Relaxed structures: P-6m2 MoP(0001) on Fm-3m SrF2(111)

7 cells of MoP(0001) on 4 of SrF2(111), with [1-540] along [10-1]; the film is strained by −4.4% and −4.4% in the plane and +2.7% along its normal. The learned potential PET-MAD placed the film on the substrate, for up to three pairs of terminations. DFT then relaxed up to 6 Å on each side of the interface, with the rest of the substrate held and the rest of the film rigid, and the same atoms of each slab alone.

The interface (48 F, 28 Mo, 28 P and 24 Sr atoms), relaxed in r2SCAN+rVV10:
128
Lattice="8.1655 0 0 -4.0827 7.0715 0 0 0 46.08" pbc="T T F"
F 0.004 0.002 7.075
F 4.087 0.002 7.075
F -2.037 3.538 7.075
F 2.046 3.538 7.075
Sr 2.043 1.178 7.89
Sr 6.126 1.178 7.89
Sr 0.002 4.714 7.89
Sr 4.085 4.714 7.89
F 0.004 2.357 8.729
F 4.087 2.357 8.729
F -2.038 5.893 8.729
F 2.045 5.893 8.729
F 2.043 1.18 10.367
F 6.125 1.18 10.367
F 0.001 4.716 10.367
F 4.084 4.716 10.367
Sr -0.002 2.357 11.206
Sr 4.081 2.357 11.206
Sr -2.044 5.893 11.206
Sr 2.039 5.893 11.206
F 0 0 12.043
F 4.083 0 12.043
F -2.041 3.536 12.043
F 2.041 3.536 12.043
F 0 2.357 13.71
F 4.083 2.357 13.71
F -2.041 5.893 13.71
F 2.041 5.893 13.71
Sr 0 0 14.543
Sr 4.083 0 14.543
Sr -2.041 3.536 14.543
Sr 2.041 3.536 14.543
F 2.041 1.179 15.377
F 6.124 1.179 15.377
F 0 4.714 15.377
F 4.083 4.714 15.377
F 0 0 17.043
F 4.083 0 17.043
F -2.041 3.536 17.043
F 2.041 3.536 17.043
Sr 2.041 1.179 17.877
Sr 6.124 1.179 17.877
Sr 0 4.714 17.877
Sr 4.083 4.714 17.877
F 0 2.357 18.71
F 4.083 2.357 18.71
F -2.041 5.893 18.71
F 2.041 5.893 18.71
F 2.041 1.179 20.377
F 6.124 1.179 20.377
F 0 4.714 20.377
F 4.083 4.714 20.377
Sr -0.002 2.352 21.204
Sr 4.078 2.355 21.204
Sr -2.041 5.892 21.205
Sr 2.04 5.89 21.21
F 6.122 3.533 22.027
F 2.035 3.551 22.043
F 0.015 7.056 22.043
F 4.063 7.056 22.046
F 0.036 2.321 23.671
F 4.036 2.312 23.664
F -2.057 5.934 23.673
F 2.037 5.882 23.769
Sr 4.093 0.022 24.539
Sr 1.99 3.52 24.54
Sr 6.112 3.518 24.518
Sr 4.097 7.029 24.543
F 6.276 1.252 25.335
F 4.068 4.484 25.341
F -0.185 4.792 25.338
F 2.046 1.183 25.504
Mo 6.644 1.688 27.587
Mo 4.275 3.885 27.596
Mo -0.81 4.861 27.59
Mo 1.439 2.683 27.75
Mo 2.006 5.846 27.713
Mo 3.647 0.827 27.755
Mo -3.154 6.912 27.766
P 4.932 2.179 29.098
P -0.379 3.125 29.09
P -2.624 5.119 29.103
P 7.259 0.113 29.172
P 2.582 4.144 29.158
P 0.25 6.177 29.166
P 2.004 1.123 29.31
Mo 3.778 0.788 30.883
Mo 6.657 1.806 30.852
Mo 1.402 2.827 30.881
Mo 4.349 3.817 30.853
Mo -0.917 4.809 30.855
Mo 2.003 5.831 30.866
Mo -3.256 6.821 30.884
P 7.247 0.113 32.483
P 2.004 1.118 32.484
P 4.922 2.135 32.486
P -0.337 3.135 32.486
P 2.592 4.15 32.484
P -2.657 5.153 32.486
P 0.253 6.163 32.483
Mo 3.756 0.786 34.134
Mo 6.672 1.796 34.134
Mo 1.423 2.807 34.134
Mo 4.339 3.817 34.134
Mo -0.91 4.827 34.134
Mo 2.006 5.837 34.134
Mo -3.243 6.847 34.134
P 7.256 0.112 35.784
P 2.007 1.122 35.784
P 4.923 2.132 35.784
P -0.326 3.143 35.784
P 2.59 4.153 35.784
P -2.659 5.163 35.784
P 0.257 6.173 35.784
Mo 3.759 0.783 37.392
Mo 6.675 1.793 37.392
Mo 1.426 2.803 37.392
Mo 4.342 3.813 37.392
Mo -0.907 4.824 37.392
Mo 2.009 5.834 37.392
Mo -3.24 6.844 37.392
P 7.256 0.109 39.063
P 2.007 1.119 39.063
P 4.923 2.129 39.063
P -0.326 3.139 39.063
P 2.59 4.15 39.063
P -2.659 5.16 39.063
P 0.257 6.17 39.063

The strained slab of P-6m2 MoP(0001) alone (28 Mo and 28 P atoms), relaxed in r2SCAN+rVV10:
56
Lattice="8.1655 0 0 -4.0827 7.0715 0 0 0 25.6" pbc="T T F"
Mo 3.721 0.732 7.102
Mo 6.637 1.742 7.102
Mo 1.387 2.753 7.102
Mo 4.304 3.763 7.102
Mo -0.946 4.773 7.102
Mo 1.971 5.783 7.102
Mo -3.279 6.794 7.102
P 7.216 0.058 8.565
P 1.967 1.068 8.565
P 4.883 2.078 8.565
P -0.366 3.089 8.565
P 2.55 4.099 8.565
P -2.699 5.109 8.565
P 0.217 6.119 8.565
Mo 3.717 0.731 10.273
Mo 6.633 1.742 10.273
Mo 1.384 2.752 10.273
Mo 4.3 3.762 10.273
Mo -0.949 4.772 10.273
Mo 1.967 5.782 10.273
Mo -3.282 6.793 10.273
P 7.218 0.056 11.889
P 1.969 1.067 11.889
P 4.885 2.077 11.889
P -0.364 3.087 11.889
P 2.552 4.097 11.889
P -2.697 5.107 11.889
P 0.219 6.118 11.889
Mo 3.722 0.735 13.54
Mo 6.639 1.746 13.54
Mo 1.389 2.756 13.54
Mo 4.306 3.766 13.54
Mo -0.944 4.776 13.54
Mo 1.973 5.786 13.54
Mo -3.277 6.797 13.54
P 7.222 0.061 15.19
P 1.973 1.071 15.19
P 4.889 2.082 15.19
P -0.36 3.092 15.19
P 2.556 4.102 15.19
P -2.693 5.112 15.19
P 0.223 6.122 15.19
Mo 3.725 0.732 16.797
Mo 6.641 1.742 16.797
Mo 1.392 2.752 16.797
Mo 4.308 3.763 16.797
Mo -0.941 4.773 16.797
Mo 1.975 5.783 16.797
Mo -3.274 6.793 16.797
P 7.223 0.058 18.469
P 1.973 1.068 18.469
P 4.889 2.078 18.469
P -0.36 3.089 18.469
P 2.557 4.099 18.469
P -2.693 5.109 18.469
P 0.223 6.119 18.469

The interface (48 F, 28 Mo, 28 P and 24 Sr atoms), relaxed in r2SCAN+rVV10:
128
Lattice="8.1655 0 0 -4.0827 7.0715 0 0 0 46.08" pbc="T T F"
F 0.004 0.002 6.901
F 4.087 0.002 6.901
F -2.037 3.538 6.901
F 2.046 3.538 6.901
Sr 2.043 1.178 7.716
Sr 6.126 1.178 7.716
Sr 0.002 4.714 7.716
Sr 4.085 4.714 7.716
F 0.004 2.357 8.555
F 4.087 2.357 8.555
F -2.038 5.893 8.555
F 2.045 5.893 8.555
F 2.043 1.18 10.193
F 6.125 1.18 10.193
F 0.001 4.716 10.193
F 4.084 4.716 10.193
Sr -0.002 2.357 11.033
Sr 4.081 2.357 11.033
Sr -2.044 5.893 11.033
Sr 2.039 5.893 11.033
F 0 0 11.869
F 4.083 0 11.869
F -2.041 3.536 11.869
F 2.041 3.536 11.869
F 0 2.357 13.536
F 4.083 2.357 13.536
F -2.041 5.893 13.536
F 2.041 5.893 13.536
Sr 0 0 14.369
Sr 4.083 0 14.369
Sr -2.041 3.536 14.369
Sr 2.041 3.536 14.369
F 2.041 1.179 15.203
F 6.124 1.179 15.203
F 0 4.714 15.203
F 4.083 4.714 15.203
F 0 0 16.869
F 4.083 0 16.869
F -2.041 3.536 16.869
F 2.041 3.536 16.869
Sr 2.041 1.179 17.703
Sr 6.124 1.179 17.703
Sr 0 4.714 17.703
Sr 4.083 4.714 17.703
F 0 2.357 18.536
F 4.083 2.357 18.536
F -2.041 5.893 18.536
F 2.041 5.893 18.536
F 2.041 1.179 20.203
F 6.124 1.179 20.203
F 0 4.714 20.203
F 4.083 4.714 20.203
Sr 0.008 2.352 21.047
Sr 4.074 2.353 21.048
Sr -2.041 5.903 21.048
Sr 2.042 5.893 20.983
F 2.041 3.559 21.832
F 0.021 7.06 21.833
F 4.063 7.06 21.833
F -2.041 3.536 21.961
F 2.04 5.894 23.439
F 0.213 2.233 23.553
F 3.865 2.231 23.554
F -2.037 6.144 23.555
Sr 2.038 3.635 24.306
Sr 0.09 7.025 24.31
Sr 3.999 7.018 24.307
Sr -2.038 3.535 24.409
F 6.133 1.203 24.803
F -0.022 4.708 24.806
F 4.102 4.695 24.785
F 2.03 1.184 26.157
P 7.266 0.13 27.591
P 4.965 2.196 27.592
P -0.329 3.222 27.59
P 2.582 4.248 27.59
P -2.65 5.196 27.586
P 0.32 6.244 27.591
P 2.026 1.182 27.81
Mo 5.556 0.505 29.302
Mo 0.242 1.514 29.291
Mo 3.211 2.554 29.294
Mo 6.105 3.535 29.299
Mo 0.838 4.569 29.295
Mo 3.767 5.527 29.3
Mo -1.469 6.533 29.287
P 2.025 1.181 30.916
P 4.949 2.186 30.947
P -0.31 3.21 30.948
P 0.283 6.245 30.946
P 7.282 0.155 30.95
P 2.591 4.215 30.952
P -2.649 5.216 30.957
Mo 5.526 0.503 32.586
Mo 0.278 1.513 32.58
Mo 3.189 2.52 32.579
Mo 6.106 3.53 32.586
Mo 0.855 4.545 32.585
Mo 3.773 5.55 32.586
Mo -1.475 6.567 32.579
P 7.276 0.171 34.234
P 2.027 1.181 34.234
P 4.943 2.191 34.234
P -0.306 3.201 34.234
P 2.61 4.212 34.234
P -2.639 5.222 34.234
P 0.277 6.232 34.234
Mo 5.526 0.507 35.847
Mo 0.277 1.517 35.847
Mo 3.193 2.527 35.847
Mo 6.109 3.537 35.847
Mo 0.86 4.548 35.847
Mo 3.776 5.558 35.847
Mo -1.473 6.568 35.847
P 7.275 0.171 37.528
P 2.026 1.181 37.528
P 4.942 2.192 37.528
P -0.307 3.202 37.528
P 2.609 4.212 37.528
P -2.64 5.222 37.528
P 0.276 6.232 37.528
Mo 5.526 0.508 39
Mo 0.277 1.519 39
Mo 3.193 2.529 39
Mo 6.109 3.539 39
Mo 0.86 4.549 39
Mo 3.776 5.559 39
Mo -1.473 6.57 39

The strained slab of P-6m2 MoP(0001) alone (28 Mo and 28 P atoms), relaxed in r2SCAN+rVV10:
56
Lattice="8.1655 0 0 -4.0827 7.0715 0 0 0 25.6" pbc="T T F"
P 7.271 0.288 7.033
P 2.022 1.298 7.033
P 4.938 2.308 7.033
P -0.311 3.319 7.033
P 2.605 4.329 7.033
P -2.644 5.339 7.033
P 0.272 6.349 7.033
Mo 5.514 0.626 8.757
Mo 0.264 1.636 8.757
Mo 3.181 2.646 8.757
Mo -2.069 3.656 8.757
Mo 0.847 4.667 8.757
Mo 3.764 5.677 8.757
Mo -1.485 6.687 8.757
P 7.264 0.292 10.407
P 2.014 1.302 10.407
P 4.931 2.312 10.407
P -0.319 3.323 10.407
P 2.598 4.333 10.407
P -2.652 5.343 10.407
P 0.265 6.353 10.407
Mo 5.515 0.627 12.05
Mo 0.266 1.638 12.05
Mo 3.182 2.648 12.05
Mo -2.067 3.658 12.05
Mo 0.849 4.668 12.05
Mo 3.765 5.678 12.05
Mo -1.484 6.689 12.05
P 7.268 0.294 13.702
P 2.018 1.304 13.702
P 4.935 2.315 13.702
P -0.315 3.325 13.702
P 2.602 4.335 13.702
P -2.648 5.345 13.702
P 0.269 6.356 13.702
Mo 5.518 0.63 15.316
Mo 0.268 1.64 15.316
Mo 3.185 2.651 15.316
Mo -2.064 3.661 15.316
Mo 0.852 4.671 15.316
Mo 3.768 5.681 15.316
Mo -1.481 6.691 15.316
P 7.267 0.295 16.996
P 2.018 1.305 16.996
P 4.934 2.315 16.996
P -0.315 3.325 16.996
P 2.601 4.335 16.996
P -2.648 5.346 16.996
P 0.268 6.356 16.996
Mo 5.517 0.632 18.469
Mo 0.268 1.642 18.469
Mo 3.184 2.652 18.469
Mo -2.065 3.662 18.469
Mo 0.851 4.673 18.469
Mo 3.768 5.683 18.469
Mo -1.482 6.693 18.469
